Relaxed surfaces of Ti6Co5Cu (Immm)

Miller indices refer to the conventional cell with roughly a = 4.2 Å, b = 6.1 Å, c = 12.6 Å. A slab's termination, or an adsorbate's site, needn't be the most stable one. Unless it was free, the lattice is the bulk crystal's, which may come from another functional.

A (100) slab (25 Co, 5 Cu and 30 Ti atoms, net moment 8.3 μB), relaxed in r2SCAN:
60
Lattice="6.0014 0 0 0 12.7416 0 0 0 23.1969" pbc="T T F"
Ti 1.462 2.217 7.322
Ti 4.54 2.217 7.322
Ti 1.517 6.371 7.274
Ti 4.485 6.371 7.274
Ti 1.462 10.524 7.322
Ti 4.54 10.524 7.322
Co 0 0 7.541
Cu 3.001 0 7.455
Co 0 4.267 7.62
Co 3.001 4.255 7.583
Co 0 8.475 7.62
Co 3.001 8.487 7.583
Ti 1.47 0 9.45
Ti 4.531 0 9.45
Co 3.001 2.108 9.429
Cu 0 6.371 9.399
Co 3.001 6.371 9.446
Co 3.001 10.634 9.429
Co 0 2.127 9.457
Ti 1.51 4.248 9.485
Ti 4.491 4.248 9.485
Ti 1.51 8.493 9.485
Ti 4.491 8.493 9.485
Co 0 10.615 9.457
Co 0 0 11.598
Cu 3.001 0 11.598
Ti 1.497 2.132 11.598
Ti 4.504 2.132 11.598
Co 0 4.241 11.598
Co 3.001 4.245 11.598
Ti 1.504 6.371 11.598
Ti 4.497 6.371 11.598
Co 0 8.501 11.598
Co 3.001 8.496 11.598
Ti 1.497 10.61 11.598
Ti 4.504 10.61 11.598
Ti 1.47 0 13.747
Ti 4.531 0 13.747
Co 0 2.127 13.74
Ti 1.51 4.248 13.712
Ti 4.491 4.248 13.712
Ti 1.51 8.493 13.712
Ti 4.491 8.493 13.712
Co 0 10.615 13.74
Co 3.001 2.108 13.768
Cu 0 6.371 13.798
Co 3.001 6.371 13.751
Co 3.001 10.634 13.768
Co 0 4.267 15.577
Co 3.001 4.255 15.614
Co 0 8.475 15.577
Co 3.001 8.487 15.614
Co 0 0 15.656
Cu 3.001 0 15.741
Ti 1.462 2.217 15.875
Ti 4.54 2.217 15.875
Ti 1.517 6.371 15.923
Ti 4.485 6.371 15.923
Ti 1.462 10.524 15.875
Ti 4.54 10.524 15.875

A (100) slab with C added as an adsorbate (1 C, 25 Co, 5 Cu and 30 Ti atoms, net moment 8.1 μB), relaxed in r2SCAN with the first 36 atoms held:
61
Lattice="6.0014 0 0 0 12.7416 0 0 0 23.1969" pbc="T T F"
Ti 1.517 6.371 6.024
Ti 4.485 6.371 6.024
Ti 1.462 2.217 6.072
Ti 4.54 2.217 6.072
Ti 1.462 10.524 6.072
Ti 4.54 10.524 6.072
Cu 3.001 0 6.205
Co 0 0 6.291
Co 3.001 4.255 6.333
Co 3.001 8.487 6.333
Co 0 4.267 6.37
Co 0 8.475 6.37
Cu 0 6.371 8.149
Ti 1.47 0 8.2
Ti 4.531 0 8.2
Co 0 2.127 8.207
Co 3.001 2.108 8.179
Ti 1.51 4.248 8.235
Ti 4.491 4.248 8.235
Co 3.001 6.371 8.196
Ti 1.51 8.493 8.235
Ti 4.491 8.493 8.235
Co 0 10.615 8.207
Co 3.001 10.634 8.179
Co 0 0 10.348
Cu 3.001 0 10.348
Ti 1.497 2.132 10.348
Ti 4.504 2.132 10.348
Co 0 4.241 10.348
Co 3.001 4.245 10.348
Ti 1.504 6.371 10.348
Ti 4.497 6.371 10.348
Co 0 8.501 10.348
Co 3.001 8.496 10.348
Ti 1.497 10.61 10.348
Ti 4.504 10.61 10.348
Ti 4.498 4.251 12.392
Ti 1.472 0.007 12.498
Co 0 2.127 12.501
Co 3.004 2.105 12.529
Ti 1.511 4.247 12.509
Co 3.006 6.372 12.51
Ti 1.514 8.489 12.453
Ti 4.491 8.498 12.452
Co 0.001 10.613 12.485
Co 3.003 10.631 12.509
Ti 4.532 12.731 12.495
Cu 0.001 6.382 12.555
Co 0.005 8.488 14.323
Co 3.225 4.275 14.369
Co 5.754 4.278 14.354
Co 2.994 8.503 14.356
Co 0.002 12.707 14.412
Cu 2.999 12.71 14.492
Ti 4.514 2.18 14.628
Ti 1.456 10.514 14.632
Ti 4.54 10.513 14.639
Ti 1.469 2.169 14.659
Ti 1.515 6.415 14.705
Ti 4.477 6.411 14.681
C 1.484 4.279 14.787

A (100) slab with O added as an adsorbate (25 Co, 5 Cu, 1 O and 30 Ti atoms, net moment 8 μB), relaxed in r2SCAN with the first 36 atoms held:
61
Lattice="6.0014 0 0 0 12.7416 0 0 0 23.1969" pbc="T T F"
Ti 1.517 6.371 6.024
Ti 4.485 6.371 6.024
Ti 1.462 2.217 6.072
Ti 4.54 2.217 6.072
Ti 1.462 10.524 6.072
Ti 4.54 10.524 6.072
Cu 3.001 0 6.205
Co 0 0 6.291
Co 3.001 4.255 6.333
Co 3.001 8.487 6.333
Co 0 4.267 6.37
Co 0 8.475 6.37
Cu 0 6.371 8.149
Ti 1.47 0 8.2
Ti 4.531 0 8.2
Co 0 2.127 8.207
Co 3.001 2.108 8.179
Ti 1.51 4.248 8.235
Ti 4.491 4.248 8.235
Co 3.001 6.371 8.196
Ti 1.51 8.493 8.235
Ti 4.491 8.493 8.235
Co 0 10.615 8.207
Co 3.001 10.634 8.179
Co 0 0 10.348
Cu 3.001 0 10.348
Ti 1.497 2.132 10.348
Ti 4.504 2.132 10.348
Co 0 4.241 10.348
Co 3.001 4.245 10.348
Ti 1.504 6.371 10.348
Ti 4.497 6.371 10.348
Co 0 8.501 10.348
Co 3.001 8.496 10.348
Ti 1.497 10.61 10.348
Ti 4.504 10.61 10.348
Ti 1.509 8.493 12.449
Ti 4.492 8.493 12.449
Ti 1.463 0.01 12.494
Ti 4.538 0.01 12.494
Co 0 2.122 12.463
Co 3.001 2.097 12.482
Ti 1.507 4.237 12.478
Ti 4.494 4.237 12.478
Cu 0 6.362 12.541
Co 3.001 6.354 12.511
Co 0 10.616 12.486
Co 3.001 10.628 12.5
Co 0 4.27 14.309
Co 0 8.48 14.311
Co 3.001 8.49 14.348
Co 3.001 4.365 14.426
Co 0 12.717 14.41
Cu 3.001 12.664 14.448
Ti 1.46 10.509 14.621
Ti 4.541 10.509 14.621
Ti 1.484 2.196 14.695
Ti 4.517 2.196 14.695
Ti 1.515 6.409 14.662
Ti 4.486 6.409 14.662
O 3.001 2.797 15.634

A (123) slab (25 Co, 5 Cu and 30 Ti atoms, net moment 8.3 μB), relaxed in r2SCAN:
60
Lattice="7.3555 0 0 -0.0056 10.4026 0 0 0 23.2181" pbc="T T F"
Ti 4.38 0.914 7.332
Ti 1.884 2.682 7.28
Ti 6.716 4.353 7.299
Ti 4.279 6.062 7.331
Ti 1.823 7.703 7.328
Ti 6.666 9.491 7.333
Cu 1.844 10.398 7.478
Co 6.773 1.736 7.591
Co 4.297 3.478 7.6
Co 1.832 5.19 7.64
Co 6.73 6.933 7.602
Co 4.258 8.672 7.576
Co 3.054 1.722 9.433
Cu 0.622 3.465 9.426
Co 0.619 8.685 9.435
Co 5.517 0.003 9.455
Ti 0.601 0.869 9.477
Ti 5.513 2.606 9.485
Ti 3.084 4.338 9.504
Co 5.511 5.202 9.473
Ti 0.606 6.07 9.488
Co 3.055 6.937 9.471
Ti 5.494 7.798 9.472
Ti 3.079 9.525 9.478
Co 1.839 0.003 11.584
Ti 4.281 0.874 11.6
Co 6.742 1.735 11.609
Ti 1.848 2.596 11.618
Co 4.29 3.466 11.634
Ti 6.738 4.319 11.628
Co 1.841 5.201 11.628
Ti 4.275 6.061 11.62
Cu 6.739 6.936 11.609
Ti 1.848 7.811 11.598
Co 4.282 8.671 11.59
Ti 6.74 9.553 11.59
Ti 0.616 0.864 13.733
Ti 5.528 2.6 13.741
Ti 3.044 4.347 13.74
Ti 0.629 6.074 13.746
Co 3.068 6.935 13.747
Ti 5.517 7.802 13.73
Co 0.612 8.671 13.745
Ti 3.039 9.534 13.714
Cu 5.506 0.005 13.792
Co 3.075 1.747 13.785
Co 0.611 3.466 13.763
Co 5.504 5.187 13.783
Co 6.711 1.734 15.627
Co 1.865 5.2 15.642
Co 6.749 6.939 15.616
Co 4.291 8.682 15.578
Co 1.826 10.394 15.618
Cu 4.279 3.474 15.74
Ti 4.244 0.787 15.939
Ti 1.748 2.556 15.886
Ti 6.813 4.382 15.885
Ti 4.3 6.169 15.89
Ti 1.844 7.81 15.887
Ti 6.763 9.52 15.919

A (001) slab (10 Co, 2 Cu and 12 Ti atoms, net moment 3.8 μB), relaxed in r2SCAN with the first 8 atoms held:
24
Lattice="4.2485 0 0 0 6.0014 0 0 0 25.3264" pbc="T T F"
Co 2.124 0 11.606
Ti 0 1.507 11.581
Co 2.124 3.001 11.596
Ti 0 4.494 11.581
Cu 0 0 13.721
Ti 2.124 1.519 13.721
Co 0 3.001 13.721
Ti 2.124 4.482 13.721
Ti 0 1.435 7.328
Ti 0 4.567 7.328
Cu 2.124 3.001 7.495
Co 2.124 0 7.584
Co 0 3.001 9.404
Co 0 0 9.461
Ti 2.124 1.482 9.492
Ti 2.124 4.52 9.492
Co 2.124 0 15.857
Ti 0 1.505 15.872
Co 2.124 3.001 15.859
Ti 0 4.496 15.872
Co 0 0 17.733
Co 0 3.001 17.735
Ti 2.124 1.501 18.002
Ti 2.124 4.501 18.002

A (125) slab (30 Co, 6 Cu and 36 Ti atoms, net moment 9.3 μB), relaxed in r2SCAN:
72
Lattice="9.4975 0 0 -3.8052 9.6817 0 0 0 24.7409" pbc="T T F"
Ti 3.287 2.344 7.41
Ti 1.321 7.039 7.485
Co 2.456 4.745 7.706
Co 0.626 9.62 7.68
Ti 6.173 1.601 7.931
Ti 4.306 6.283 7.94
Cu 3.318 8.748 8.07
Co 5.128 3.867 8.255
Ti 9.113 0.829 8.524
Ti 7.128 5.588 8.504
Co 6.1 7.976 8.745
Co 7.998 3.136 8.783
Ti 0.419 4.743 9.009
Ti -1.437 9.604 9.004
Co 1.483 2.378 9.222
Co -0.429 7.213 9.203
Cu 4.218 1.721 9.718
Co 2.374 6.587 9.692
Ti 1.398 8.989 9.705
Ti 3.294 4.151 9.771
Co 7.153 0.931 10.28
Ti 6.174 3.366 10.344
Co 5.235 5.789 10.306
Ti 4.299 8.204 10.306
Co 0.472 0.225 10.857
Ti -0.503 2.602 10.904
Co -1.431 5.06 10.882
Ti -2.377 7.456 10.868
Ti 0.494 6.707 11.437
Ti 2.359 1.837 11.497
Cu 1.35 4.274 11.48
Co -0.496 9.141 11.459
Ti 5.229 1.12 12.091
Co 4.27 3.544 12.121
Ti 3.326 5.971 12.088
Co 2.376 8.398 12.062
Ti 8.069 0.382 12.65
Co 5.223 7.64 12.62
Co 7.117 2.786 12.679
Ti 6.166 5.212 12.653
Ti -2.365 9.347 13.244
Co 0.49 2.042 13.282
Ti -0.499 4.477 13.304
Cu -1.356 6.909 13.26
Ti 0.498 8.582 13.837
Co 3.328 1.277 13.884
Ti 2.372 3.728 13.873
Co 1.426 6.123 13.859
Ti 5.193 2.98 14.435
Co 4.257 5.395 14.435
Ti 3.319 7.818 14.397
Co 6.144 0.571 14.461
Ti 8.095 2.195 15.036
Co 7.118 4.597 15.049
Ti 6.198 7.033 14.97
Cu 5.274 9.463 15.023
Co 0.424 3.971 15.538
Co -1.488 8.806 15.519
Ti 1.432 1.579 15.737
Ti -0.424 6.44 15.732
Co 3.392 3.208 15.996
Co 1.494 8.048 15.958
Ti 4.184 0.673 16.217
Ti 2.364 5.596 16.237
Co 4.364 7.317 16.486
Cu 6.175 2.436 16.671
Ti 5.186 4.901 16.801
Ti 3.32 9.582 16.81
Co -2.461 6.439 17.035
Co 8.866 1.564 17.061
Ti -1.326 4.145 17.256
Ti -3.292 8.84 17.331

A (121) slab (25 Co, 5 Cu and 30 Ti atoms, net moment 13.2 μB), relaxed in r2SCAN:
60
Lattice="7.3555 0 0 -2.4533 9.1752 0 0 0 25.9372" pbc="T T F"
Ti 3.051 1.294 7.496
Ti 5.683 5.829 7.466
Co 4.056 3.547 7.637
Co -0.762 8.106 7.674
Ti 1.714 3.838 8.128
Ti 4.267 8.525 8.09
Cu 3.166 6.124 8.24
Co 0.729 1.564 8.43
Ti 5.569 2.034 8.791
Ti 0.665 6.612 8.9
Co -0.601 4.333 9.069
Co 1.846 8.927 9.078
Co 5.488 6.842 9.742
Co 3.062 2.282 9.779
Ti 4.287 4.52 9.767
Ti -0.62 9.137 9.802
Cu 6.678 0.355 10.49
Co 1.829 4.9 10.531
Ti 0.621 2.618 10.569
Ti 3.063 7.21 10.555
Co 5.525 2.936 11.343
Ti -0.605 5.273 11.347
Ti 4.287 0.689 11.362
Co 0.632 7.524 11.36
Co 1.855 0.989 12.205
Ti 3.08 3.289 12.189
Co 4.3 5.575 12.158
Ti -1.845 7.876 12.182
Ti 6.737 1.304 12.984
Cu 0.616 3.61 12.969
Ti 1.851 5.916 12.954
Co 3.067 8.197 12.969
Ti 5.508 3.931 13.748
Co -0.623 6.23 13.732
Co 4.288 1.645 13.779
Ti 0.624 8.518 13.755
Ti 1.837 1.946 14.59
Co 3.063 4.284 14.594
Ti 4.301 6.53 14.576
Co -1.852 8.87 14.577
Ti 5.525 0.009 15.382
Co -0.596 2.32 15.407
Ti 0.612 4.602 15.368
Cu 1.91 6.864 15.448
Ti -0.601 7.258 16.135
Co 3.1 0.377 16.195
Ti 4.301 2.699 16.17
Co 5.526 4.937 16.158
Co 1.834 2.887 16.868
Co 4.289 7.467 16.859
Ti 0.568 0.607 17.037
Ti 3.019 5.185 17.146
Co 0.504 5.655 17.507
Cu 5.422 1.095 17.698
Ti -0.482 3.382 17.809
Ti 1.868 7.869 17.848
Co 4.532 3.672 18.3
Co -0.459 8.288 18.263
Ti 5.537 5.925 18.441
Ti 2.905 1.39 18.471

A (112) slab (20 Co, 4 Cu and 24 Ti atoms, net moment 6.2 μB), relaxed in r2SCAN with the first 18 atoms held:
48
Lattice="7.353 0 0 -1.2218 7.2533 0 0 0 26.6246" pbc="T T F"
Ti -0.013 6.844 11.147
Co 0 1.866 11.411
Ti 6.123 4.133 11.653
Co 4.904 6.424 11.918
Ti 4.907 1.463 12.184
Co 3.676 3.729 12.426
Ti 2.467 6.005 12.689
Co 2.449 1.029 12.93
Ti 1.23 3.3 13.183
Cu 0 5.596 13.441
Ti -0.009 0.638 13.699
Co 6.126 2.909 13.953
Ti 4.886 5.186 14.193
Co 4.898 0.208 14.457
Ti 3.668 2.475 14.699
Co 2.449 4.767 14.964
Ti 1.23 7.059 15.229
Co 1.222 2.072 15.471
Cu 6.084 1.536 7.416
Ti 4.862 4.06 7.744
Ti 3.581 1.3 8.07
Co 3.555 6.233 8.181
Co 2.543 3.572 8.604
Ti 1.159 5.793 8.569
Ti 0.061 3.083 9.049
Co 1.299 0.84 9.075
Co 6.123 5.304 9.483
Ti 6.171 0.377 9.58
Co 4.901 2.699 9.879
Ti 3.647 5.008 10.17
Cu 3.661 0.061 10.363
Ti 2.433 2.308 10.654
Co 1.179 4.569 10.892
Ti 0.009 4.354 15.746
Co 6.181 6.645 15.996
Ti 6.127 1.636 16.22
Cu 4.883 3.88 16.498
Ti 3.711 6.191 16.687
Co 3.653 1.25 17.055
Ti 2.388 3.53 17.389
Co 1.239 5.884 17.404
Ti 1.171 0.878 17.809
Co -0.15 3.094 17.769
Co 6.036 0.402 18.283
Ti 6.2 5.418 18.302
Co 3.843 5.021 18.63
Ti 4.948 2.683 18.782
Ti 2.542 7.046 19.131

A (101) slab (30 Co, 6 Cu and 36 Ti atoms, net moment 14.3 μB), relaxed in r2SCAN:
72
Lattice="6.0014 0 0 0 13.4312 0 0 0 26.791" pbc="T T F"
Cu 3.001 0.701 7.394
Co 0 0.849 7.538
Ti 1.467 2.792 8.075
Ti 4.534 2.792 8.075
Ti 1.504 9.647 8.156
Ti 4.497 9.647 8.156
Co 3.001 4.621 8.946
Co 0 11.358 8.944
Co 0 4.626 8.983
Co 3.001 11.372 8.951
Ti 1.519 6.687 9.208
Ti 4.482 6.687 9.208
Ti 1.468 13.422 9.279
Ti 4.533 13.422 9.279
Co 0 8.717 9.954
Co 3.001 8.727 9.953
Co 0 2.024 10.067
Co 3.001 2.021 10.058
Ti 1.505 4.042 10.749
Ti 4.496 4.042 10.749
Ti 1.497 10.759 10.794
Ti 4.504 10.759 10.794
Cu 0 6.137 11.264
Co 3.001 6.11 11.307
Cu 3.001 12.839 11.323
Co 0 12.792 11.402
Ti 1.488 1.352 12.05
Ti 4.513 1.352 12.05
Ti 1.514 8.077 12.015
Ti 4.488 8.077 12.015
Co 0 3.337 12.774
Co 3.001 3.343 12.76
Co 0 10.059 12.798
Co 3.001 10.054 12.808
Ti 1.5 5.38 13.368
Ti 4.502 5.38 13.368
Ti 1.501 12.079 13.423
Ti 4.5 12.079 13.423
Co 0 0.685 14.031
Co 3.001 0.691 14.017
Co 0 7.405 13.983
Co 3.001 7.4 13.993
Ti 1.513 2.676 14.741
Ti 4.489 2.676 14.741
Ti 1.487 9.382 14.776
Ti 4.514 9.382 14.776
Co 3.001 4.667 15.389
Cu 0 4.62 15.468
Co 0 11.349 15.484
Cu 3.001 11.322 15.527
Ti 1.503 6.7 15.997
Ti 4.498 6.7 15.997
Ti 1.495 13.417 16.042
Ti 4.506 13.417 16.042
Co 0 2.007 16.733
Co 3.001 2.004 16.724
Co 0 8.732 16.838
Co 3.001 8.742 16.837
Ti 1.532 4.037 17.512
Ti 4.469 4.037 17.512
Ti 1.481 10.772 17.583
Ti 4.52 10.772 17.583
Co 0 6.087 17.84
Co 3.001 6.101 17.847
Co 0 12.838 17.845
Co 3.001 12.833 17.808
Ti 1.496 7.812 18.635
Ti 4.505 7.812 18.635
Ti 1.533 1.236 18.716
Ti 4.468 1.236 18.716
Co 3.001 3.179 19.253
Cu 0 3.327 19.397

A (001) slab (10 Co, 2 Cu and 12 Ti atoms, net moment 3.1 μB), relaxed in r2SCAN:
24
Lattice="4.2485 0 0 0 6.0014 0 0 0 25.3502" pbc="T T F"
Ti 0 1.517 7.301
Ti 0 4.484 7.301
Co 2.124 0 7.627
Co 2.124 3.001 7.584
Cu 0 0 9.439
Ti 2.124 1.516 9.482
Co 0 3.001 9.463
Ti 2.124 4.486 9.482
Co 2.124 0 11.638
Ti 0 1.502 11.622
Co 2.124 3.001 11.629
Ti 0 4.499 11.622
Co 0 0 13.721
Ti 2.124 1.498 13.728
Co 0 3.001 13.713
Ti 2.124 4.503 13.728
Co 2.124 0 15.887
Ti 0 1.485 15.868
Cu 2.124 3.001 15.911
Ti 0 4.516 15.868
Co 0 3.001 17.723
Co 0 0 17.766
Ti 2.124 1.484 18.049
Ti 2.124 4.518 18.049

A (015) slab (25 Co, 5 Cu and 30 Ti atoms, net moment 10.1 μB), relaxed in r2SCAN with the first 22 atoms held:
60
Lattice="4.2485 0 0 2.1242 16.3 0 0 0 26.215" pbc="T T F"
Ti 2.124 0.538 11.076
Co 4.248 11.878 11.258
Ti 4.248 6.888 11.447
Co 4.248 1.935 11.643
Ti 2.124 13.259 11.828
Cu 2.124 8.286 12.041
Ti 2.124 3.313 12.254
Co 4.248 14.637 12.44
Ti 4.248 9.684 12.635
Co 4.248 4.694 12.824
Ti 2.124 16.034 13.006
Co 2.124 11.048 13.214
Ti 2.124 6.062 13.422
Co 2.124 1.102 13.604
Ti 4.248 12.412 13.793
Co 4.248 7.459 13.988
Ti 4.248 2.483 14.174
Cu 2.124 13.81 14.387
Ti 2.124 8.837 14.6
Co 2.124 3.861 14.786
Ti 4.248 15.208 14.981
Co 4.248 10.218 15.17
Cu 4.248 13.618 7.585
Ti 4.248 8.546 7.698
Ti 2.124 14.999 8.024
Co 4.248 3.796 8.194
Ti 2.124 5.099 8.37
Co 2.124 9.836 8.378
Ti 4.248 11.273 8.666
Co 4.248 16.204 8.749
Co 4.248 6.414 9.045
Ti 4.248 1.347 9.056
Co 2.124 12.725 9.301
Cu 2.124 2.707 9.504
Ti 2.124 7.732 9.463
Ti 4.248 14.076 9.922
Co 4.248 9.13 10.088
Ti 4.248 4.135 10.279
Co 2.124 15.475 10.462
Ti 2.124 10.519 10.645
Co 2.124 5.539 10.869
Ti 4.248 5.235 15.374
Co 4.248 0.244 15.567
Ti 2.124 11.576 15.772
Co 2.124 6.627 15.957
Ti 2.124 1.667 16.16
Co 4.248 12.922 16.352
Ti 4.248 8.025 16.552
Cu 4.248 3.097 16.959
Co 2.124 9.374 16.974
Ti 2.124 14.339 16.977
Ti 2.124 4.489 17.408
Co 4.248 15.659 17.386
Co 4.248 5.926 17.661
Ti 4.248 10.685 17.754
Co 2.124 12.183 18.047
Ti 4.248 0.687 18.057
Co 2.124 2.006 18.237
Ti 2.124 7.239 18.33
Ti 4.248 13.453 18.717

A (211) slab (30 Co, 6 Cu and 36 Ti atoms, net moment 13.5 μB), relaxed in r2SCAN with the first 26 atoms held:
72
Lattice="7.3555 0 0 1.232 11.1633 0 0 0 26.3994" pbc="T T F"
Co 5.52 11.098 11.137
Ti 4.311 8.814 11.306
Co 3.067 6.525 11.466
Ti 1.823 4.237 11.626
Co 0.613 1.953 11.796
Ti 7.965 10.846 11.955
Co 6.753 8.547 12.127
Ti 5.529 6.271 12.291
Cu 4.291 3.971 12.456
Ti 3.053 1.671 12.62
Co 3.061 10.557 12.784
Ti 1.849 8.259 12.956
Co 7.969 5.988 13.115
Ti 6.759 3.704 13.285
Co 5.515 1.416 13.445
Ti 5.503 10.291 13.605
Co 4.294 8.007 13.775
Ti 3.058 5.736 13.933
Co 1.845 3.438 14.105
Ti 0.622 1.161 14.269
Cu 7.971 10.024 14.434
Ti 6.733 7.724 14.598
Co 5.509 5.447 14.762
Ti 4.297 3.149 14.935
Co 3.061 0.878 15.093
Ti 3.084 9.757 15.263
Ti 5.552 7.914 7.545
Ti 2.91 3.36 7.792
Co 4.536 5.68 7.786
Ti 1.863 9.929 8.021
Co 1.973 1.09 8.133
Ti 6.887 5.413 8.315
Co 7.877 7.678 8.475
Ti 4.275 0.67 8.635
Cu 5.428 3.095 8.582
Ti 3.008 7.275 8.841
Co 4.247 9.57 8.97
Ti 0.588 2.709 9.28
Co 1.843 4.979 9.281
Co 6.759 0.436 9.569
Ti 6.762 9.401 9.632
Co 5.52 7.092 9.845
Ti 4.308 4.846 9.968
Co 3.101 2.515 10.13
Ti 1.85 0.231 10.311
Cu 1.907 9.065 10.444
Ti 7.969 6.802 10.667
Co 6.766 4.519 10.78
Ti 5.527 2.203 10.962
Co 1.79 7.474 15.434
Ti 0.6 5.185 15.584
Co 6.713 2.881 15.777
Ti 5.498 0.621 15.923
Co 5.532 9.477 16.111
Ti 4.262 7.178 16.203
Cu 3.067 4.878 16.419
Ti 1.838 2.607 16.56
Co 0.588 0.377 16.708
Co 6.737 6.994 16.962
Ti 8.031 9.231 17.003
Co 4.298 2.391 17.341
Ti 5.59 4.704 17.343
Co 3.157 8.888 17.494
Ti 2.961 0.043 17.588
Co 0.734 4.32 17.822
Ti 1.763 6.674 17.928
Ti 6.734 2.162 18.17
Cu 6.653 11.03 18.242
Co 4.161 6.399 18.336
Ti 5.442 8.513 18.461
Co 1.919 2.061 18.764
Ti 3.097 4.153 18.862

A (211) slab (30 Co, 6 Cu and 36 Ti atoms, net moment 15.3 μB), relaxed in r2SCAN with the first 26 atoms held:
72
Lattice="7.3555 0 0 1.232 11.1633 0 0 0 26.4046" pbc="T T F"
Ti 6.756 5.327 11.142
Cu 5.518 3.027 11.306
Ti 4.28 0.727 11.471
Co 4.288 9.613 11.635
Ti 3.076 7.315 11.807
Co 1.84 5.044 11.966
Ti 0.631 2.76 12.135
Co 6.742 0.472 12.296
Ti 6.73 9.347 12.456
Co 5.521 7.063 12.625
Ti 4.285 4.792 12.784
Co 3.072 2.494 12.956
Ti 1.849 0.217 13.12
Cu 1.843 9.08 13.285
Ti 7.96 6.78 13.449
Co 6.736 4.504 13.613
Ti 5.524 2.205 13.785
Co 5.52 11.098 13.944
Ti 4.311 8.814 14.114
Co 3.067 6.525 14.274
Ti 1.823 4.237 14.434
Co 0.613 1.953 14.604
Ti 7.965 10.846 14.762
Co 6.753 8.547 14.934
Ti 5.529 6.271 15.098
Cu 4.291 3.971 15.263
Cu 6.848 1.979 7.556
Ti 6.678 10.929 7.659
Ti 4.35 6.349 7.921
Co 5.651 8.764 7.988
Ti 1.983 1.807 8.233
Co 3.23 4.184 8.305
Ti 7.945 8.413 8.468
Co 1.72 10.773 8.557
Ti 5.561 3.875 8.796
Co 6.641 6.194 8.89
Co 4.297 1.498 9.108
Ti 4.239 10.417 9.083
Ti 1.776 5.79 9.376
Cu 3.064 8.1 9.356
Co 0.645 3.524 9.68
Ti 6.769 1.279 9.837
Co 6.74 10.166 10.01
Ti 5.546 7.892 10.175
Co 4.291 5.618 10.321
Ti 3.077 3.327 10.479
Co 1.879 1.042 10.624
Ti 1.835 9.911 10.799
Co 8.009 7.619 10.959
Ti 3.048 1.674 15.447
Co 3.029 10.548 15.62
Ti 1.853 8.24 15.765
Co 7.939 5.95 15.935
Ti 6.723 3.675 16.093
Co 5.501 1.399 16.264
Ti 5.491 10.263 16.408
Co 4.307 7.983 16.554
Co 1.803 3.476 16.815
Ti 3.052 5.69 16.772
Ti 0.667 1.223 17.207
Cu 7.973 10.06 17.213
Co 5.556 5.502 17.433
Ti 6.796 7.728 17.502
Co 3.154 0.816 17.696
Ti 4.2 3.184 17.796
Co 1.956 7.392 17.955
Ti 3.088 9.735 18.102
Co 6.549 2.854 18.275
Ti 0.596 5.189 18.29
Ti 5.449 0.682 18.638
Co 5.361 9.362 18.591
Ti 4.295 7.155 18.862

A (011) slab (20 Co, 4 Cu and 24 Ti atoms, net moment 7.7 μB), relaxed in r2SCAN:
48
Lattice="4.2485 0 0 0 14.0842 0 0 0 25.5586" pbc="T T F"
Cu 2.124 12.577 7.403
Ti 2.124 1.289 7.937
Ti 0 8.509 7.933
Co 0 10.86 8.537
Co 2.124 3.782 8.575
Ti 2.124 6.333 8.738
Ti 0 13.383 8.67
Co 0 1.817 9.208
Co 2.124 8.864 9.212
Ti 0 4.443 9.514
Ti 2.124 11.454 9.585
Co 0 7.042 9.971
Co 2.124 0.014 10.062
Ti 2.124 2.611 10.52
Ti 0 9.626 10.549
Co 2.124 5.153 10.978
Co 0 12.188 10.99
Ti 0 0.626 11.386
Ti 2.124 7.666 11.412
Co 0 3.217 11.881
Co 2.124 10.235 11.891
Ti 0 5.739 12.29
Ti 2.124 12.772 12.302
Cu 2.124 1.27 12.733
Cu 0 8.33 12.825
Ti 2.124 3.861 13.268
Ti 0 10.912 13.256
Co 2.124 6.383 13.677
Co 0 13.449 13.668
Ti 0 1.933 14.146
Ti 2.124 8.973 14.173
Co 0 4.446 14.581
Co 2.124 11.496 14.569
Ti 0 6.988 15.038
Ti 2.124 14.057 15.01
Co 0 9.585 15.497
Co 2.124 2.558 15.588
Ti 2.124 5.156 16.044
Ti 0 12.229 15.973
Co 0 0.735 16.347
Co 2.124 7.782 16.351
Ti 0 3.266 16.821
Ti 2.124 10.3 16.888
Co 0 5.817 16.983
Co 2.124 12.824 17.022
Ti 2.124 1.09 17.625
Ti 0 8.31 17.622
Cu 0 11.106 18.156
